Relaxed point defects in PCu3S4 (P63mc)

Each is one defect in a periodic cell, named by the atoms that it adds and removes. Nearby atoms may have rearranged, and its site needn't be the most stable one. Unless it was free, the lattice is the bulk crystal's, which may come from another functional.

One S vacancy (Cu36P12S47, charge -2), loosely relaxed in r2SCAN:
95
Lattice="0 0 -12.1648 0 -12.5007 0 -10.8259 -6.2503 0" pbc="T T T"
P -3.606 -2.085 -12.163
Cu -5.369 -11.432 -12.104
Cu -5.456 -5.184 -12.104
Cu 0 -2.125 -12.102
P 0 -8.336 -11.935
S -3.612 -14.576 -10.106
S -7.213 -8.325 -10.107
S -8.946 -17.622 -9.908
S -7.252 -14.704 -9.926
S -9.135 -11.445 -9.912
S -5.306 -11.395 -9.853
S -1.877 -11.374 -9.907
S -3.573 -8.454 -9.928
S -1.687 -5.19 -9.919
S -5.517 -5.148 -9.853
S -10.823 -8.47 -9.849
P -7.23 -16.66 -9.122
Cu -5.431 -13.574 -9.092
Cu -1.827 -13.531 -9.093
Cu -7.249 -10.391 -9.105
P -3.593 -10.407 -9.119
Cu -8.997 -7.278 -9.093
Cu -5.393 -7.327 -9.09
P 0.001 -4.199 -9.11
Cu -3.573 -4.144 -9.104
Cu -10.825 -17.083 -8.867
Cu -8.55 -13.288 -8.834
Cu -2.302 -7.013 -8.833
S -10.821 -10.482 -7.065
S -3.59 -10.433 -7.075
S -7.229 -4.184 -7.078
S -5.306 -13.571 -6.821
S -7.202 -10.279 -6.836
S -8.98 -7.344 -6.819
S -5.528 -7.325 -6.819
S -3.623 -4.021 -6.835
S -1.847 -1.096 -6.82
S -10.817 -16.725 -6.716
S -8.736 -13.468 -6.683
S -2.124 -7.181 -6.685
P 0 -8.258 -6.27
P -3.589 -14.557 -6.14
P -7.24 -8.312 -6.14
Cu -7.055 -14.721 -5.965
Cu -1.876 -11.47 -5.978
Cu -9.008 -11.365 -5.977
Cu -5.368 -11.406 -6.017
Cu -3.774 -8.469 -5.965
Cu -8.938 -5.219 -5.976
Cu -5.457 -5.157 -6.015
Cu -1.812 -5.092 -5.975
Cu 0 -2.192 -6.032
S -10.825 -14.587 -4.138
S -7.217 -8.338 -4.071
S -3.608 -2.086 -4.071
S -5.345 -11.42 -3.759
S -10.825 -8.43 -3.77
S -5.479 -5.17 -3.757
S -7.201 -14.722 -3.74
S -9.124 -11.398 -3.742
S -1.913 -11.409 -3.738
S -3.623 -8.472 -3.74
S -8.91 -5.16 -3.739
S -1.699 -5.144 -3.743
Cu -10.825 -16.541 -3.022
Cu -9.128 -13.62 -3.025
Cu -5.348 -13.584 -2.993
P -10.824 -10.408 -3.032
P -3.625 -10.434 -3.027
Cu -7.225 -10.34 -2.988
Cu -1.697 -7.368 -3.026
Cu -8.951 -7.339 -3
Cu -5.476 -7.334 -2.994
P -7.199 -4.184 -3.025
Cu -3.599 -4.088 -2.987
Cu -1.873 -1.089 -3.001
S -10.824 -10.39 -0.982
S -3.616 -10.431 -0.976
S -7.208 -4.179 -0.974
S -9.154 -13.622 -0.768
S 0 -10.265 -0.769
S -1.67 -7.371 -0.77
S -5.314 -13.598 -0.728
S -7.224 -10.314 -0.723
S -8.925 -7.346 -0.73
S -5.509 -7.348 -0.729
S -3.602 -4.063 -0.723
S -1.9 -1.097 -0.731
Cu -9.02 -17.666 -0.004
Cu -7.247 -14.617 -0.018
Cu -9.083 -11.474 -0.011
Cu -1.804 -11.419 -0.003
Cu -3.578 -8.37 -0.021
P -7.218 -8.336 0
Cu -1.741 -5.222 -0.016

One Cu vacancy (Cu35P12S48, charge -1), loosely relaxed in r2SCAN:
95
Lattice="0 0 -12.1648 0 -12.5007 0 -10.8259 -6.2503 0" pbc="T T T"
Cu -7.217 -14.727 -12.13
Cu -9.089 -11.448 -12.1
Cu -5.361 -11.427 -12.115
Cu -1.833 -11.408 -12.109
Cu -10.825 -8.394 -12.121
Cu -3.658 -8.382 -12.111
Cu -8.906 -5.155 -12.132
Cu -1.797 -5.158 -12.115
S -7.214 -8.361 -10.133
S -0.005 -8.332 -10.121
S -3.581 -2.071 -10.125
S -7.214 -14.698 -9.855
S -5.317 -11.404 -9.851
S -10.818 -8.444 -9.854
S -8.911 -5.161 -9.854
S -5.535 -5.142 -9.902
S -9.126 -11.415 -9.841
S -1.89 -11.383 -9.845
S -3.622 -8.428 -9.848
S -1.729 -5.15 -9.847
Cu -10.793 -16.606 -9.079
Cu -9.061 -13.59 -9.076
Cu -5.356 -13.581 -9.093
Cu -1.84 -13.556 -9.084
Cu -7.223 -10.361 -9.072
P -3.613 -10.405 -9.131
Cu -8.954 -7.33 -9.09
Cu -5.488 -7.287 -9.096
Cu -1.762 -7.32 -9.079
P -7.171 -4.191 -9.13
P -0.012 -4.172 -9.131
Cu -3.658 -4.101 -9.091
S -7.232 -16.661 -7.063
S -3.615 -10.408 -7.075
S -0.01 -4.166 -7.073
S -9.115 -13.597 -6.807
S -5.324 -13.594 -6.819
S -1.9 -13.589 -6.814
S -7.222 -10.318 -6.809
S -0.002 -10.309 -6.812
S -8.93 -7.345 -6.818
S -5.515 -7.342 -6.823
S -1.72 -7.343 -6.808
S -3.62 -4.058 -6.82
P -3.614 -14.584 -6.087
P -7.219 -8.333 -6.089
P -0.004 -8.33 -6.088
Cu -7.213 -14.649 -6.003
Cu -9.081 -11.43 -6.023
Cu -5.363 -11.427 -6.023
Cu -1.858 -11.422 -6.033
Cu -3.625 -8.392 -6.015
Cu -8.978 -5.183 -6.016
Cu -5.481 -5.172 -6.017
Cu -1.768 -5.172 -6.016
Cu -0.002 -2.141 -6.034
S -7.218 -8.337 -4.036
S -0.009 -8.329 -4.035
S -3.605 -2.087 -4.033
S -8.93 -17.655 -3.754
S -9.123 -11.409 -3.762
S -5.32 -11.406 -3.762
S -1.898 -11.392 -3.769
S -3.622 -8.428 -3.757
S -5.507 -5.16 -3.768
S -1.726 -5.153 -3.755
S -0.001 -2.189 -3.771
S -7.219 -14.686 -3.748
Cu -10.819 -16.601 -2.989
Cu -9.076 -13.577 -2.98
Cu -5.36 -13.576 -2.974
Cu -1.851 -13.562 -2.995
Cu -7.222 -10.356 -2.981
P -3.612 -10.409 -3.04
Cu -8.975 -7.322 -2.988
Cu -1.76 -7.322 -2.976
P -7.212 -4.17 -3.002
P -0.009 -4.168 -3.041
Cu -5.477 -7.321 -2.949
Cu -3.624 -4.103 -2.948
S -3.602 -10.409 -0.99
S -7.091 -4.246 -0.995
S -0.012 -4.174 -0.99
S -10.794 -16.568 -0.723
S -9.098 -13.612 -0.715
S -5.31 -13.594 -0.713
S -1.881 -13.564 -0.725
S -7.239 -10.345 -0.72
S -8.926 -7.359 -0.723
S -5.548 -7.326 -0.696
S -1.717 -7.349 -0.713
S -3.647 -4.032 -0.697
P -10.822 -14.587 -0.01
P -7.189 -8.344 -0.032
P -3.586 -2.104 -0.024

One P vacancy (Cu36P11S48, charge -5), loosely relaxed in r2SCAN:
95
Lattice="0 0 -12.1648 0 -12.5007 0 -10.8259 -6.2503 0" pbc="T T T"
Cu -9.045 -17.672 -12.106
Cu -7.246 -14.607 -12.106
Cu -9.076 -11.495 -12.098
Cu -5.377 -11.414 -12.123
Cu -1.784 -11.419 -12.106
Cu -3.579 -8.357 -12.104
Cu -5.45 -5.168 -12.125
Cu -1.754 -5.246 -12.102
Cu -0.002 -2.124 -12.135
S -0.001 -8.348 -10.196
S -7.224 -8.337 -10.147
S -3.599 -2.088 -10.148
S -5.358 -11.426 -9.855
S -10.825 -8.399 -9.867
S -5.467 -5.176 -9.855
S -8.922 -17.621 -9.833
S -7.234 -14.713 -9.84
S -9.145 -11.43 -9.833
S -1.896 -11.369 -9.831
S -3.59 -8.462 -9.842
S -1.681 -5.174 -9.837
P -3.615 -10.422 -9.155
P -7.204 -4.172 -9.153
P 0 -4.166 -9.153
Cu -5.375 -13.608 -9.11
Cu -1.865 -13.539 -9.107
Cu -7.262 -10.358 -9.101
Cu -5.448 -7.359 -9.11
Cu -8.958 -7.288 -9.106
Cu -3.563 -4.106 -9.1
Cu -9.261 -13.696 -8.992
Cu -1.572 -7.435 -9.001
Cu -10.812 -16.359 -8.93
S -3.648 -10.436 -7.081
S -7.171 -4.189 -7.078
S 0.001 -4.125 -7.08
S -9.096 -13.589 -6.774
S -5.318 -13.613 -6.833
S -1.908 -13.584 -6.827
S -7.222 -10.313 -6.827
S -5.503 -7.366 -6.834
S -8.913 -7.334 -6.826
S -1.726 -7.336 -6.777
S -3.6 -4.061 -6.827
S -10.822 -16.592 -6.737
Cu -9.09 -11.414 -6.052
Cu -3.608 -8.424 -6.051
P -7.215 -8.338 -6.094
Cu -1.733 -5.163 -6.051
P -3.606 -2.087 -6.093
Cu -7.213 -14.675 -6.05
P -10.825 -14.581 -5.97
Cu -5.385 -11.451 -6.015
Cu -1.891 -11.415 -6.043
Cu -8.93 -5.164 -6.041
Cu -5.433 -5.206 -6.014
Cu 0.001 -2.111 -6.028
S -7.222 -8.342 -4.039
S -3.599 -2.092 -4.038
S -10.825 -14.575 -3.931
S -7.197 -14.715 -3.803
S -9.129 -11.38 -3.804
S -5.352 -11.433 -3.759
S -1.927 -11.391 -3.793
S -3.626 -8.465 -3.805
S -10.824 -8.398 -3.77
S -5.47 -5.185 -3.758
S -8.895 -5.142 -3.792
S -1.695 -5.131 -3.805
Cu -5.372 -13.598 -2.968
Cu -1.853 -13.538 -2.985
Cu -7.239 -10.373 -2.968
P -3.622 -10.415 -3.028
Cu -8.969 -7.289 -2.984
Cu -5.45 -7.349 -2.967
P -7.203 -4.165 -3.027
P -0.001 -4.157 -3.037
Cu -3.585 -4.124 -2.968
Cu -8.992 -13.518 -2.921
Cu -0.001 -10.415 -2.909
Cu -1.834 -7.273 -2.925
S -3.611 -10.415 -0.997
S -7.216 -4.168 -0.995
S -0.002 -4.157 -1.005
S -5.336 -13.602 -0.705
S -1.9 -13.561 -0.719
S -8.968 -13.522 -0.738
S -0.001 -10.429 -0.726
S -7.261 -10.329 -0.707
S -5.489 -7.355 -0.705
S -8.927 -7.315 -0.718
S -1.863 -7.272 -0.742
S -3.567 -4.078 -0.707
P -7.22 -8.336 -0.06
P -3.606 -2.083 -0.062

One P vacancy (Cu36P11S48, charge -3), loosely relaxed in r2SCAN:
95
Lattice="0 0 -12.1648 0 -12.5007 0 -10.8259 -6.2503 0" pbc="T T T"
Cu -9.036 -17.683 -12.105
Cu -7.231 -14.574 -12.108
Cu -9.029 -11.473 -12.127
Cu -5.346 -11.43 -12.119
Cu -1.795 -11.434 -12.123
Cu -10.819 -8.369 -12.13
Cu -3.597 -8.318 -12.11
Cu -5.494 -5.176 -12.121
Cu -1.809 -5.237 -12.133
S -0.008 -8.278 -10.437
S -7.208 -8.321 -10.121
S -3.617 -2.089 -10.121
S -5.331 -11.403 -9.854
S -5.505 -5.153 -9.856
S -0.005 -2.161 -9.861
S -8.947 -17.614 -9.838
S -7.285 -14.685 -9.834
S -9.146 -11.412 -9.84
S -1.884 -11.366 -9.843
S -3.537 -8.44 -9.837
S -1.674 -5.186 -9.841
P -7.228 -16.659 -9.137
Cu -10.791 -16.252 -9.09
Cu -5.403 -13.6 -9.105
Cu -1.865 -13.539 -9.106
P -10.825 -10.413 -9.143
P -3.596 -10.416 -9.144
Cu -7.256 -10.349 -9.095
Cu -5.412 -7.353 -9.105
Cu -8.971 -7.288 -9.106
Cu -3.561 -4.12 -9.098
Cu -9.375 -13.775 -9.012
Cu -1.426 -7.523 -8.981
S -3.639 -10.421 -7.076
S -7.188 -4.17 -7.071
S 0 -4.126 -7.07
S -9.114 -13.582 -6.78
S -5.32 -13.609 -6.824
S -1.909 -13.583 -6.823
S -7.224 -10.314 -6.82
S -0.002 -10.302 -6.827
S -5.503 -7.36 -6.823
S -8.917 -7.332 -6.823
S -1.716 -7.331 -6.761
S -3.6 -4.064 -6.82
Cu -8.963 -17.651 -6.057
Cu -1.867 -11.403 -6.054
P -7.219 -8.338 -6.091
P -3.607 -2.087 -6.089
Cu -7.223 -14.654 -6.025
Cu -9.09 -11.412 -6.013
Cu -5.378 -11.443 -6.016
Cu -3.608 -8.409 -6.019
P 0.001 -8.336 -6.005
Cu -5.445 -5.196 -6.019
Cu -1.735 -5.154 -6.008
Cu -0.001 -2.108 -6.014
S -10.82 -14.621 -3.966
S -7.22 -8.345 -4.036
S -3.604 -2.092 -4.034
S -7.219 -14.7 -3.776
S -9.131 -11.402 -3.761
S -5.339 -11.421 -3.756
S -1.919 -11.4 -3.799
S -3.604 -8.447 -3.769
S -8.897 -5.16 -3.805
S -5.49 -5.17 -3.759
S -1.698 -5.156 -3.758
S 0 -2.166 -3.755
Cu -5.371 -13.593 -2.977
Cu -1.857 -13.548 -2.979
Cu -7.234 -10.369 -2.968
P -3.611 -10.423 -3.03
Cu -8.965 -7.304 -2.98
Cu -5.456 -7.343 -2.981
P -7.213 -4.17 -3.027
P 0 -4.162 -3.019
Cu -3.595 -4.118 -2.971
Cu -10.796 -16.714 -2.921
Cu -9.047 -13.59 -2.894
Cu -1.76 -7.339 -2.895
S -7.237 -16.661 -0.989
S -3.602 -10.414 -0.993
S -0.004 -4.153 -0.984
S -5.33 -13.61 -0.713
S -1.913 -13.581 -0.712
S -8.996 -13.525 -0.709
S -0.001 -10.473 -0.745
S -7.224 -10.325 -0.706
S -5.491 -7.351 -0.716
S -8.906 -7.325 -0.714
S -1.813 -7.297 -0.709
S -3.611 -4.083 -0.708
P -7.212 -8.34 -0.027
P -3.607 -2.095 -0.029

One P vacancy (Cu36P11S48, charge -1), loosely relaxed in r2SCAN:
95
Lattice="0 0 -12.1648 0 -12.5007 0 -10.8259 -6.2503 0" pbc="T T T"
Cu -7.209 -14.567 -12.113
Cu -8.997 -11.473 -12.134
Cu -1.779 -11.472 -12.126
Cu -5.332 -11.421 -12.099
Cu -10.823 -8.418 -12.114
Cu -3.616 -8.313 -12.113
Cu -9.039 -5.22 -12.123
Cu -5.489 -5.168 -12.1
Cu -1.828 -5.222 -12.135
S -10.824 -14.594 -10.647
S -7.219 -8.341 -10.1
S -3.605 -2.092 -10.101
S 0 -2.219 -9.851
S -8.961 -17.606 -9.836
S -7.283 -14.688 -9.835
S -9.147 -11.483 -9.845
S -5.308 -11.405 -9.84
S -1.862 -11.356 -9.838
S -3.543 -8.437 -9.835
S -5.517 -5.155 -9.841
S -1.679 -5.231 -9.845
P -7.232 -16.66 -9.126
Cu -10.824 -16.15 -9.094
Cu -9.456 -13.814 -9.1
Cu -5.398 -13.601 -9.094
Cu -1.85 -13.535 -9.096
Cu -7.268 -10.39 -9.093
P -3.593 -10.411 -9.128
Cu -1.37 -7.562 -9.103
Cu -5.426 -7.351 -9.093
Cu -8.977 -7.285 -9.096
P -0.001 -4.197 -9.128
Cu -3.558 -4.14 -9.092
S -3.615 -10.427 -7.065
S -7.208 -4.176 -7.063
S 0 -4.149 -7.065
S -10.825 -16.555 -6.834
S -9.113 -13.597 -6.825
S -5.324 -13.603 -6.813
S -1.903 -13.579 -6.811
S -7.222 -10.319 -6.814
S -5.5 -7.354 -6.813
S -8.92 -7.329 -6.811
S -1.708 -7.348 -6.828
S -3.601 -4.068 -6.813
P -10.823 -14.578 -6.075
P -7.217 -8.337 -6.093
P -3.608 -2.086 -6.092
Cu -8.982 -17.655 -6.011
Cu -7.226 -14.654 -6.016
Cu -9.081 -11.433 -6.012
Cu -5.368 -11.435 -6.011
Cu -1.841 -11.405 -6.01
Cu -3.598 -8.405 -6.019
Cu -5.454 -5.187 -6.012
Cu -1.743 -5.185 -6.014
Cu 0 -2.121 -6.022
S -10.824 -14.569 -4.029
S -7.22 -8.332 -4.035
S -3.604 -2.081 -4.034
S -7.224 -14.688 -3.759
S -9.117 -11.404 -3.755
S -10.824 -8.425 -3.757
S -3.603 -8.438 -3.763
S -5.506 -5.157 -3.75
S -1.709 -5.155 -3.758
S -8.943 -17.628 -3.746
S -5.321 -11.408 -3.75
S -1.881 -11.377 -3.745
P -7.215 -16.662 -3.015
Cu -5.365 -13.585 -2.976
Cu -1.855 -13.551 -2.987
P -3.609 -10.412 -3.016
Cu -7.222 -10.35 -2.969
Cu -8.968 -7.301 -2.989
Cu -5.46 -7.335 -2.977
P -0.001 -4.162 -3.025
Cu -3.603 -4.1 -2.971
Cu -10.822 -16.552 -2.866
Cu -9.081 -13.581 -2.905
Cu -1.745 -7.331 -2.91
S -7.224 -16.659 -0.975
S -3.598 -10.41 -0.978
S 0.001 -4.184 -0.989
S -10.823 -16.688 -0.682
S -5.314 -13.597 -0.708
S -8.966 -13.522 -0.725
S -7.204 -10.309 -0.704
S -8.927 -7.35 -0.712
S -5.51 -7.346 -0.709
S -1.857 -7.272 -0.729
S -3.618 -4.058 -0.706
S -1.894 -1.101 -0.711
P -7.216 -8.337 -0.001
P -3.606 -2.086 -0.002

One interstitial S atom (Cu36P12S49, charge -2), relaxed in r2SCAN:
97
Lattice="0 0 -12.1648 0 -12.5007 0 -10.8259 -6.2503 0" pbc="T T T"
Cu -1.882 -11.415 -12.151
Cu -8.941 -5.162 -12.152
Cu -7.181 -14.606 -12.074
Cu -9.061 -11.481 -12.063
Cu -5.424 -11.416 -12.076
Cu -3.646 -8.361 -12.074
Cu -5.399 -5.167 -12.078
Cu -1.764 -5.23 -12.063
Cu 0 -2.184 -12.15
S -7.187 -8.353 -10.14
S 0 -8.303 -10.139
S -3.637 -2.103 -10.136
S -1.899 -11.408 -9.878
S -8.925 -5.157 -9.879
S 0 -2.19 -9.879
S -7.222 -14.677 -9.83
S -9.102 -11.408 -9.821
S -5.326 -11.417 -9.828
S -3.604 -8.428 -9.829
S -5.502 -5.166 -9.829
S -1.726 -5.158 -9.821
Cu -10.825 -16.584 -9.163
Cu -8.947 -7.34 -9.154
Cu -1.877 -1.089 -9.154
P -7.223 -16.669 -9.108
Cu -9.07 -13.569 -9.055
Cu -7.208 -10.359 -9.051
P -3.603 -10.421 -9.11
Cu -5.456 -7.326 -9.051
Cu -1.757 -7.319 -9.055
P -0.001 -4.16 -9.105
Cu -3.619 -4.11 -9.05
Cu -5.37 -13.576 -9.05
S -3.525 -10.465 -7.048
S -7.302 -4.215 -7.046
S -0.002 -4.072 -7.043
S -2.068 -13.688 -6.927
S -0.001 -10.117 -6.935
S -8.757 -7.439 -6.927
S -5.416 -13.617 -6.789
S -9.083 -13.51 -6.79
S -7.154 -10.385 -6.792
S -5.408 -7.368 -6.789
S -1.742 -7.259 -6.79
S -3.671 -4.134 -6.792
P -7.142 -8.38 -6.153
P 0.001 -8.248 -6.152
P -3.684 -2.131 -6.152
Cu -9.04 -17.688 -5.962
Cu -7.262 -14.689 -5.993
Cu -9.086 -11.375 -5.997
Cu -5.301 -11.446 -5.997
Cu -1.788 -11.442 -5.96
Cu -3.562 -8.44 -5.994
Cu -5.523 -5.197 -5.998
Cu -1.74 -5.126 -5.995
Cu -0.001 -2.076 -5.978
S -10.824 -6.254 -4.938
S 0.001 -8.385 -4.085
S -7.259 -8.311 -4.088
S -3.568 -2.062 -4.086
S -7.13 -14.622 -3.731
S -9.095 -11.522 -3.735
S -5.431 -11.364 -3.732
S -2.107 -11.292 -3.69
S -3.697 -8.371 -3.731
S -1.732 -5.272 -3.734
S -5.396 -5.113 -3.733
S -8.718 -5.039 -3.693
S -0.004 -2.432 -3.705
Cu -9.073 -13.67 -3.005
Cu -5.28 -13.521 -3.009
Cu -0.002 -10.407 -3.035
Cu -7.309 -10.308 -3.005
P -3.761 -10.333 -2.981
Cu -1.754 -7.42 -3.005
Cu -9.018 -7.312 -3.035
Cu -5.548 -7.271 -3.01
P -0.001 -4.344 -2.979
P -7.065 -4.082 -2.977
Cu -3.517 -4.06 -3.005
Cu -1.815 -1.06 -3.03
S -3.692 -10.375 -0.914
S 0 -4.264 -0.912
S -7.132 -4.121 -0.911
S 0.001 -10.327 -0.755
S -8.942 -7.341 -0.756
S -1.884 -1.092 -0.754
S -9.105 -13.625 -0.742
S -5.296 -13.573 -0.745
S -7.254 -10.306 -0.744
S -1.722 -7.376 -0.741
S -5.526 -7.323 -0.746
S -3.57 -4.054 -0.745
P -7.227 -8.328 -0.027
P 0 -8.346 -0.027
P -3.598 -2.079 -0.022

One interstitial Cu atom (Cu37P12S48, charge +1), relaxed in r2SCAN:
97
Lattice="0 0 -12.1648 0 -12.5007 0 -10.8259 -6.2503 0" pbc="T T T"
Cu -7.208 -14.643 -12.085
Cu -9.077 -11.439 -12.088
Cu -5.369 -11.421 -12.085
Cu -1.857 -11.431 -12.13
Cu -3.62 -8.393 -12.085
Cu -8.969 -5.181 -12.13
Cu -5.458 -5.172 -12.085
Cu -1.749 -5.189 -12.087
Cu 0 -2.146 -12.132
S -7.218 -8.336 -10.125
S 0.001 -8.334 -10.125
S -3.606 -2.086 -10.128
S -1.901 -11.405 -9.859
S -8.926 -5.156 -9.86
S 0 -2.195 -9.865
S -7.217 -14.684 -9.832
S -9.112 -11.409 -9.833
S -5.324 -11.409 -9.831
S -3.609 -8.436 -9.832
S -5.503 -5.158 -9.83
S -1.715 -5.158 -9.832
Cu -9.076 -13.578 -9.067
Cu -5.354 -13.577 -9.067
P -3.61 -10.418 -9.13
Cu 0.001 -10.356 -9.105
Cu -7.22 -10.348 -9.065
Cu -8.977 -7.325 -9.105
Cu -5.47 -7.326 -9.067
Cu -1.75 -7.327 -9.068
P -7.218 -4.166 -9.132
P 0.001 -4.17 -9.131
Cu -3.606 -4.097 -9.065
Cu -1.848 -1.074 -9.107
S -3.612 -10.416 -7.07
S -7.214 -4.166 -7.072
S 0 -4.172 -7.073
S -10.825 -16.546 -6.847
S -9.112 -13.595 -6.802
S -5.323 -13.594 -6.803
S -7.219 -10.319 -6.803
S -8.916 -7.357 -6.844
S -5.504 -7.344 -6.802
S -1.714 -7.344 -6.803
S -3.608 -4.069 -6.802
S -1.911 -1.106 -6.846
Cu -8.988 -17.687 -6.066
Cu -1.834 -11.438 -6.066
P -7.203 -8.345 -6.091
P 0 -8.318 -6.088
P -3.623 -2.094 -6.091
Cu -0.002 -2.133 -6.064
Cu -7.217 -14.652 -6.016
Cu -9.075 -11.429 -6.012
Cu -5.359 -11.427 -6.014
Cu -3.609 -8.402 -6.017
Cu -5.466 -5.178 -6.013
Cu -1.75 -5.177 -6.013
Cu -10.822 -6.259 -4.666
S -3.602 -14.577 -4.039
S -7.225 -8.327 -4.04
S -0.001 -8.349 -4.036
S -7.195 -14.67 -3.76
S -9.107 -11.443 -3.754
S -5.356 -11.397 -3.755
S -1.934 -11.386 -3.78
S -3.633 -8.419 -3.76
S -1.72 -5.19 -3.755
S -8.891 -5.136 -3.781
S -5.47 -5.145 -3.754
S 0.001 -2.236 -3.781
Cu -10.824 -16.648 -3.013
Cu -9.068 -13.612 -2.986
Cu -5.343 -13.555 -2.984
P -3.684 -10.377 -3.02
Cu -7.249 -10.335 -2.98
Cu -1.762 -7.356 -2.986
Cu -9.008 -7.302 -3.022
Cu -5.487 -7.306 -2.984
P 0 -4.258 -3.021
P -7.141 -4.127 -3.019
Cu -3.575 -4.084 -2.981
Cu -1.817 -1.053 -3.022
S -3.629 -10.404 -0.98
S -7.198 -4.155 -0.979
S -0.001 -4.188 -0.982
S -9.109 -13.602 -0.723
S -5.32 -13.587 -0.721
S -7.226 -10.317 -0.723
S 0 -10.318 -0.736
S -1.718 -7.352 -0.723
S -8.931 -7.345 -0.738
S -5.508 -7.338 -0.723
S -3.601 -4.067 -0.721
S -1.893 -1.093 -0.738
P -7.217 -8.337 -0.012
P 0 -8.336 -0.012
P -3.609 -2.085 -0.016

S in place of one Cu atom (Cu35P12S49, charge +1), loosely relaxed in r2SCAN:
96
Lattice="0 0 -12.1648 0 -12.5007 0 -10.8259 -6.2503 0" pbc="T T T"
Cu -7.218 -14.749 -12.155
Cu -8.893 -17.602 -12.149
Cu -9.096 -11.473 -12.104
Cu -5.37 -11.447 -12.135
Cu -1.821 -11.387 -12.102
Cu -3.591 -8.46 -12.149
Cu -10.812 -8.368 -12.134
Cu -1.704 -5.155 -12.137
S -5.167 -5.441 -11.255
S -3.642 -14.592 -10.154
S -7.232 -8.305 -10.157
S -10.82 -14.593 -10.131
S -8.92 -17.645 -9.871
S -7.223 -14.679 -9.88
S -5.327 -11.392 -9.871
S -3.587 -8.462 -9.886
S -1.677 -5.164 -9.877
S -0.01 -2.19 -9.873
S -9.096 -11.394 -9.85
S -1.901 -11.439 -9.845
S -5.424 -5.167 -9.348
Cu -9.085 -13.557 -9.093
Cu -5.375 -13.549 -9.094
P -10.807 -10.412 -9.134
P -3.606 -10.432 -9.141
Cu -0.02 -10.36 -9.091
Cu -7.206 -10.309 -9.094
Cu -9.001 -7.316 -9.097
Cu -1.746 -7.327 -9.084
Cu -1.891 -1.119 -9.091
P -7.357 -16.567 -9.012
Cu -5.457 -7.484 -9.027
Cu -3.433 -4.003 -9.002
S -3.628 -10.404 -7.092
S -0.014 -4.144 -7.083
S -7.297 -16.609 -6.979
S -9.132 -13.574 -6.83
S -5.329 -13.58 -6.827
S -1.907 -13.576 -6.823
S -7.231 -10.314 -6.832
S -0.03 -10.301 -6.83
S -5.516 -7.366 -6.777
S -8.943 -7.329 -6.832
S -1.727 -7.334 -6.822
S -3.596 -4.045 -6.765
P -3.616 -14.544 -6.084
P -7.259 -8.349 -6.097
P -0.012 -8.322 -6.103
Cu -5.489 -5.17 -6.075
Cu -9.039 -17.682 -6.008
Cu -7.233 -14.572 -5.999
Cu -9.091 -11.415 -6.046
Cu -5.373 -11.416 -6.034
Cu -1.878 -11.409 -6.047
Cu -3.608 -8.396 -6.01
Cu -1.743 -5.183 -6.009
Cu -0.009 -2.12 -6.036
S -0.011 -8.32 -4.055
S -3.608 -14.551 -4.037
S -7.263 -8.354 -4.05
S -8.973 -17.649 -3.769
S -7.233 -14.653 -3.766
S -9.137 -11.406 -3.791
S -5.33 -11.403 -3.778
S -1.902 -11.383 -3.791
S -3.627 -8.419 -3.758
S -1.731 -5.15 -3.754
S -5.544 -5.142 -3.83
S -0.013 -2.177 -3.78
P -7.265 -16.64 -3.076
P -3.619 -10.416 -3.065
P -0.005 -4.156 -3.06
Cu -9.091 -13.561 -3
Cu -5.368 -13.568 -2.988
Cu -1.842 -13.535 -3.004
Cu -7.24 -10.38 -3.006
Cu -0.021 -10.327 -3
Cu -8.993 -7.312 -2.992
Cu -5.523 -7.299 -3.048
Cu -1.762 -7.316 -2.995
Cu -3.672 -4.09 -3.035
S -7.096 -4.24 -1.074
S -3.6 -10.468 -1.016
S -10.79 -10.392 -1.01
S -5.522 -7.545 -0.833
S -3.476 -3.965 -0.817
S -10.801 -16.557 -0.736
S -9.093 -13.617 -0.736
S -5.311 -13.613 -0.732
S -1.86 -13.534 -0.732
S -7.252 -10.384 -0.74
S -8.909 -7.331 -0.733
S -1.705 -7.34 -0.731
P -7.23 -8.401 -0.062
P -3.56 -2.056 -0.061
P -10.814 -14.581 -0.023
